Relaxed structures from a DFT study of the reaction Si2H6(g) + Cl* → SiH3* + SiH3Cl(g) (exchange with a surface group; the two bonds swap partners) at a surface Ge atom next to Ge on Cl-covered Si(001)-2×1

They can include metastable forms and reference structures, such as a clean host or a free molecule. Learned potentials proposed many of the starting structures, and made any amorphous part.

A slab (Cl16Ge2H38Si112), relaxed in r2SCAN+rVV10 with the first 64 atoms held:
168
Lattice="15.3748 0 0 0 15.3748 0 0 0 27.5" pbc="T T F"
H 1.922 0.789 6
H 5.766 0.789 6
H 9.609 0.789 6
H 13.453 0.789 6
H 1.922 3.055 6
H 5.766 3.055 6
H 9.609 3.055 6
H 13.453 3.055 6
H 1.922 4.633 6
H 5.766 4.633 6
H 9.609 4.633 6
H 13.453 4.633 6
H 1.922 6.899 6
H 5.766 6.899 6
H 9.609 6.899 6
H 13.453 6.899 6
H 1.922 8.476 6
H 5.766 8.476 6
H 9.609 8.476 6
H 13.453 8.476 6
H 1.922 10.742 6
H 5.766 10.742 6
H 9.609 10.742 6
H 13.453 10.742 6
H 1.922 12.32 6
H 5.766 12.32 6
H 9.609 12.32 6
H 13.453 12.32 6
H 1.922 14.586 6
H 5.766 14.586 6
H 9.609 14.586 6
H 13.453 14.586 6
Si 1.922 1.922 6.968
Si 5.766 1.922 6.968
Si 9.609 1.922 6.968
Si 13.453 1.922 6.968
Si 1.922 5.766 6.968
Si 5.766 5.766 6.968
Si 9.609 5.766 6.968
Si 13.453 5.766 6.968
Si 1.922 9.609 6.968
Si 5.766 9.609 6.968
Si 9.609 9.609 6.968
Si 13.453 9.609 6.968
Si 1.922 13.453 6.968
Si 5.766 13.453 6.968
Si 9.609 13.453 6.968
Si 13.453 13.453 6.968
Si 0 1.922 8.327
Si 3.844 1.922 8.327
Si 7.687 1.922 8.327
Si 11.531 1.922 8.327
Si 0 5.766 8.327
Si 3.844 5.766 8.327
Si 7.687 5.766 8.327
Si 11.531 5.766 8.327
Si 0 9.609 8.327
Si 3.844 9.609 8.327
Si 7.687 9.609 8.327
Si 11.531 9.609 8.327
Si 0 13.453 8.327
Si 3.844 13.453 8.327
Si 7.687 13.453 8.327
Si 11.531 13.453 8.327
Si 3.874 0 9.684
Si 7.656 0 9.683
Si 11.563 0 9.683
Si 15.345 0 9.684
Si 3.872 3.842 9.682
Si 7.657 3.843 9.684
Si 11.561 3.843 9.684
Si 15.346 3.843 9.682
Si 3.875 7.687 9.686
Si 7.659 7.687 9.687
Si 11.559 7.687 9.687
Si 15.343 7.687 9.686
Si 3.872 11.532 9.682
Si 7.657 11.531 9.683
Si 11.562 11.531 9.683
Si 15.346 11.532 9.682
Si 1.922 0 10.964
Si 9.61 0.002 10.961
Si 1.922 3.843 10.964
Si 9.609 3.843 10.966
Si 1.922 7.687 10.965
Si 9.609 7.686 10.976
Si 1.922 11.531 10.965
Si 9.609 11.531 10.963
Si 5.764 0 11.118
Si 13.454 0 11.118
Si 5.763 3.839 11.115
Si 13.455 3.839 11.115
Si 5.768 7.687 11.122
Si 13.451 7.687 11.122
Si 5.762 11.535 11.114
Si 13.456 11.535 11.114
Si 1.922 1.922 12.287
Si 9.609 1.92 12.288
Si 1.922 5.765 12.287
Si 9.61 5.759 12.298
Si 1.922 9.61 12.287
Si 9.609 9.614 12.294
Si 1.922 13.453 12.287
Si 9.61 13.455 12.282
Si 5.764 1.92 12.517
Si 13.454 1.921 12.517
Si 5.758 5.758 12.512
Si 13.459 5.758 12.513
Si 5.758 9.617 12.512
Si 13.46 9.616 12.512
Si 5.764 13.454 12.515
Si 13.455 13.454 12.515
Si 0.094 1.921 13.769
Si 3.75 1.921 13.769
Si 7.779 1.913 13.768
Si 11.439 1.914 13.767
Si 7.767 5.722 13.764
Si 11.451 5.723 13.766
Si 0.095 5.764 13.769
Si 3.749 5.764 13.77
Si 0.094 9.61 13.769
Si 3.749 9.611 13.77
Si 7.768 9.651 13.761
Si 11.45 9.651 13.761
Si 0.093 13.453 13.769
Si 3.75 13.453 13.769
Si 7.781 13.462 13.761
Si 11.438 13.461 13.762
Si 0.713 0 14.982
Si 3.132 0 14.983
Si 10.819 -0.001 14.982
Si 0.712 3.842 14.984
Si 3.131 3.842 14.984
Si 8.399 3.822 14.994
Si 10.819 3.822 14.994
Si 0.712 7.687 14.982
Si 3.13 7.687 14.982
Ge 8.356 7.688 15
Ge 10.86 7.689 15.003
Si 0.712 11.532 14.984
Si 3.131 11.532 14.984
Si 8.398 11.554 14.985
Si 10.82 11.553 14.986
Si 8.401 15.373 14.983
Cl 0.007 -0.001 16.916
Cl 3.838 0 16.916
Cl 0.006 3.842 16.917
Cl 3.837 3.843 16.917
Cl 7.694 3.828 16.924
Cl 11.524 3.83 16.924
Cl 0.017 7.687 16.917
Cl 3.823 7.688 16.918
Cl 0.01 11.53 16.918
Cl 3.833 11.533 16.918
Cl 11.553 11.545 16.908
Cl 7.663 11.554 16.906
Cl 7.701 15.363 16.918
Cl 11.525 15.369 16.914
Cl 7.6 7.687 17.023
Cl 11.606 7.696 17.029
H 9.438 9.651 18.819
H 9.803 13.368 18.985
Si 9.946 10.344 20.027
H 11.431 10.276 20.031
H 7.758 12.653 20.043
Si 9.241 12.573 20.106
H 9.443 9.632 21.231
H 9.685 13.185 21.386

A slab (Cl16Ge2H38Si112), relaxed in r2SCAN+rVV10 with the first 64 atoms held:
168
Lattice="15.3748 0 0 0 15.3748 0 0 0 27.5" pbc="T T F"
H 1.922 0.789 6
H 5.766 0.789 6
H 9.609 0.789 6
H 13.453 0.789 6
H 1.922 3.055 6
H 5.766 3.055 6
H 9.609 3.055 6
H 13.453 3.055 6
H 1.922 4.633 6
H 5.766 4.633 6
H 9.609 4.633 6
H 13.453 4.633 6
H 1.922 6.899 6
H 5.766 6.899 6
H 9.609 6.899 6
H 13.453 6.899 6
H 1.922 8.476 6
H 5.766 8.476 6
H 9.609 8.476 6
H 13.453 8.476 6
H 1.922 10.742 6
H 5.766 10.742 6
H 9.609 10.742 6
H 13.453 10.742 6
H 1.922 12.32 6
H 5.766 12.32 6
H 9.609 12.32 6
H 13.453 12.32 6
H 1.922 14.586 6
H 5.766 14.586 6
H 9.609 14.586 6
H 13.453 14.586 6
Si 1.922 1.922 6.968
Si 5.766 1.922 6.968
Si 9.609 1.922 6.968
Si 13.453 1.922 6.968
Si 1.922 5.766 6.968
Si 5.766 5.766 6.968
Si 9.609 5.766 6.968
Si 13.453 5.766 6.968
Si 1.922 9.609 6.968
Si 5.766 9.609 6.968
Si 9.609 9.609 6.968
Si 13.453 9.609 6.968
Si 1.922 13.453 6.968
Si 5.766 13.453 6.968
Si 9.609 13.453 6.968
Si 13.453 13.453 6.968
Si 0 1.922 8.327
Si 3.844 1.922 8.327
Si 7.687 1.922 8.327
Si 11.531 1.922 8.327
Si 0 5.766 8.327
Si 3.844 5.766 8.327
Si 7.687 5.766 8.327
Si 11.531 5.766 8.327
Si 0 9.609 8.327
Si 3.844 9.609 8.327
Si 7.687 9.609 8.327
Si 11.531 9.609 8.327
Si 0 13.453 8.327
Si 3.844 13.453 8.327
Si 7.687 13.453 8.327
Si 11.531 13.453 8.327
Si 3.873 0 9.684
Si 7.656 0 9.683
Si 11.564 0 9.683
Si 15.345 0 9.684
Si 3.872 3.842 9.682
Si 7.657 3.843 9.684
Si 11.562 3.843 9.684
Si 15.346 3.843 9.683
Si 3.875 7.687 9.685
Si 7.66 7.687 9.688
Si 11.559 7.687 9.688
Si 15.343 7.687 9.686
Si 3.872 11.532 9.682
Si 7.657 11.531 9.684
Si 11.562 11.531 9.683
Si 15.346 11.532 9.682
Si 1.922 0.001 10.966
Si 1.922 3.844 10.965
Si 9.61 3.843 10.964
Si 1.922 7.688 10.966
Si 9.61 7.687 10.977
Si 1.922 11.532 10.965
Si 9.61 11.532 10.964
Si 9.61 15.373 10.96
Si 5.764 -0.001 11.117
Si 13.454 0 11.119
Si 5.762 3.839 11.114
Si 13.456 3.84 11.115
Si 5.767 7.688 11.121
Si 13.45 7.687 11.123
Si 5.762 11.536 11.114
Si 13.456 11.535 11.115
Si 1.923 1.923 12.289
Si 9.612 1.918 12.282
Si 1.922 5.765 12.288
Si 9.61 5.759 12.297
Si 1.922 9.61 12.287
Si 9.611 9.615 12.295
Si 1.922 13.454 12.288
Si 9.61 13.453 12.286
Si 5.763 1.92 12.514
Si 13.456 1.921 12.517
Si 5.756 5.758 12.51
Si 13.459 5.758 12.514
Si 5.757 9.617 12.51
Si 13.459 9.617 12.513
Si 5.764 13.454 12.516
Si 13.455 13.454 12.517
Si 0.095 1.923 13.77
Si 3.751 1.923 13.771
Si 7.781 1.911 13.757
Si 11.439 1.914 13.765
Si 7.765 5.722 13.761
Si 11.45 5.722 13.768
Si 0.095 5.764 13.77
Si 3.749 5.765 13.771
Si 0.094 9.611 13.769
Si 3.748 9.611 13.77
Si 7.767 9.654 13.759
Si 11.451 9.652 13.766
Si 0.094 13.453 13.769
Si 3.751 13.454 13.77
Si 7.78 13.46 13.765
Si 11.439 13.46 13.766
Si 0.713 0 14.983
Si 3.133 0.001 14.984
Si 8.4 0 14.979
Si 10.818 0 14.981
Si 0.714 3.843 14.987
Si 3.135 3.845 14.989
Si 8.397 3.818 14.982
Si 10.816 3.82 14.994
Si 0.711 7.688 14.981
Si 3.129 7.689 14.984
Ge 8.355 7.689 14.991
Ge 10.858 7.687 15.003
Si 0.712 11.532 14.984
Si 3.132 11.533 14.984
Si 8.399 11.552 14.992
Si 10.819 11.552 14.993
Cl 0.009 0 16.917
Cl 3.837 0.007 16.918
Cl 7.694 -0.001 16.912
Cl 11.523 0 16.914
Cl 0.007 3.844 16.919
Cl 7.668 3.796 16.905
Cl 11.517 3.826 16.926
Cl 3.845 3.854 16.92
Cl 0.013 7.687 16.915
Cl 3.816 7.69 16.921
Cl 0.007 11.53 16.917
Cl 3.837 11.533 16.917
Cl 7.694 11.541 16.922
Cl 11.522 11.543 16.925
Cl 7.583 7.7 17.01
Cl 11.589 7.689 17.035
H 9.546 5.615 18.831
H 5.827 5.895 18.917
H 6.535 3.819 19.913
Si 6.596 5.3 20.039
Si 8.819 6.032 20.054
H 8.871 7.511 20.167
H 9.505 5.448 21.236
H 5.938 5.686 21.315

A slab (Cl15Ge2H35Si111), relaxed in r2SCAN+rVV10 with the first 64 atoms held:
163
Lattice="15.3748 0 0 0 15.3748 0 0 0 27.5" pbc="T T F"
H 1.922 0.789 6
H 5.766 0.789 6
H 9.609 0.789 6
H 13.453 0.789 6
H 1.922 3.055 6
H 5.766 3.055 6
H 9.609 3.055 6
H 13.453 3.055 6
H 1.922 4.633 6
H 5.766 4.633 6
H 9.609 4.633 6
H 13.453 4.633 6
H 1.922 6.899 6
H 5.766 6.899 6
H 9.609 6.899 6
H 13.453 6.899 6
H 1.922 8.476 6
H 5.766 8.476 6
H 9.609 8.476 6
H 13.453 8.476 6
H 1.922 10.742 6
H 5.766 10.742 6
H 9.609 10.742 6
H 13.453 10.742 6
H 1.922 12.32 6
H 5.766 12.32 6
H 9.609 12.32 6
H 13.453 12.32 6
H 1.922 14.586 6
H 5.766 14.586 6
H 9.609 14.586 6
H 13.453 14.586 6
Si 1.922 1.922 6.968
Si 5.766 1.922 6.968
Si 9.609 1.922 6.968
Si 13.453 1.922 6.968
Si 1.922 5.766 6.968
Si 5.766 5.766 6.968
Si 9.609 5.766 6.968
Si 13.453 5.766 6.968
Si 1.922 9.609 6.968
Si 5.766 9.609 6.968
Si 9.609 9.609 6.968
Si 13.453 9.609 6.968
Si 1.922 13.453 6.968
Si 5.766 13.453 6.968
Si 9.609 13.453 6.968
Si 13.453 13.453 6.968
Si 0 1.922 8.327
Si 3.844 1.922 8.327
Si 7.687 1.922 8.327
Si 11.531 1.922 8.327
Si 0 5.766 8.327
Si 3.844 5.766 8.327
Si 7.687 5.766 8.327
Si 11.531 5.766 8.327
Si 0 9.609 8.327
Si 3.844 9.609 8.327
Si 7.687 9.609 8.327
Si 11.531 9.609 8.327
Si 0 13.453 8.327
Si 3.844 13.453 8.327
Si 7.687 13.453 8.327
Si 11.531 13.453 8.327
Si 3.872 0 9.682
Si 7.656 0 9.683
Si 11.563 0 9.682
Si 15.344 0 9.684
Si 3.876 3.844 9.684
Si 7.657 3.843 9.683
Si 11.562 3.843 9.683
Si 15.347 3.842 9.682
Si 3.876 7.688 9.686
Si 7.66 7.687 9.688
Si 11.557 7.688 9.687
Si 15.342 7.687 9.685
Si 3.876 11.53 9.685
Si 7.656 11.532 9.683
Si 11.558 11.531 9.685
Si 15.345 11.533 9.681
Si 1.921 0.001 10.964
Si 9.611 -0.001 10.96
Si 1.923 3.844 10.964
Si 9.609 3.844 10.962
Si 1.922 7.688 10.963
Si 9.609 7.688 10.977
Si 1.922 11.533 10.962
Si 9.604 11.528 10.967
Si 5.763 0 11.116
Si 13.453 0 11.119
Si 5.767 3.845 11.12
Si 13.456 3.839 11.113
Si 5.768 7.688 11.124
Si 13.449 7.688 11.12
Si 5.768 11.529 11.121
Si 13.455 11.536 11.113
Si 1.922 1.923 12.287
Si 9.612 1.92 12.281
Si 1.922 5.766 12.287
Si 9.606 5.758 12.292
Si 1.918 9.611 12.284
Si 9.597 9.613 12.301
Si 1.921 13.454 12.287
Si 9.61 13.454 12.283
Si 5.761 1.92 12.512
Si 13.452 1.922 12.516
Si 5.773 5.765 12.522
Si 13.457 5.757 12.509
Si 5.775 9.609 12.526
Si 13.456 9.617 12.508
Si 5.763 13.454 12.513
Si 13.452 13.454 12.515
Si 0.092 1.922 13.766
Si 3.75 1.923 13.769
Si 7.779 1.911 13.754
Si 11.437 1.917 13.768
Si 11.446 5.722 13.755
Si 0.091 5.764 13.766
Si 3.753 5.765 13.767
Si 7.786 5.764 13.779
Si 0.09 9.611 13.767
Si 3.75 9.613 13.761
Si 7.78 9.604 13.802
Si 11.444 9.655 13.753
Si 0.092 13.453 13.767
Si 3.75 13.453 13.768
Si 7.779 13.459 13.759
Si 11.437 13.459 13.766
Si 0.711 0.001 14.981
Si 3.13 0 14.98
Si 8.4 -0.001 14.976
Si 10.817 0 14.979
Si 0.709 3.844 14.98
Si 3.128 3.846 14.981
Si 8.387 3.828 14.965
Si 10.807 3.827 14.989
Si 0.706 7.688 14.978
Si 3.122 7.691 14.966
Ge 10.828 7.69 14.969
Si 0.709 11.532 14.982
Si 3.129 11.531 14.98
Si 8.392 11.545 14.977
Si 10.813 11.55 14.989
Ge 8.33 7.675 15.129
Cl 0.007 0.002 16.916
Cl 3.834 -0.001 16.915
Cl 7.693 0.004 16.91
Cl 11.521 0.004 16.914
Cl -0.001 3.843 16.913
Cl 7.641 3.818 16.89
Cl 11.491 3.845 16.93
Cl 3.825 3.855 16.92
Cl 0.04 7.686 16.923
Cl 3.802 7.713 16.913
Cl 0.007 11.532 16.916
Cl 3.832 11.525 16.916
Cl 11.505 11.543 16.926
Cl 7.671 11.569 16.91
Cl 11.684 7.713 16.97
Si 7.941 7.508 17.479
H 6.542 7.108 17.743
H 8.884 6.473 17.955
H 8.251 8.818 18.092
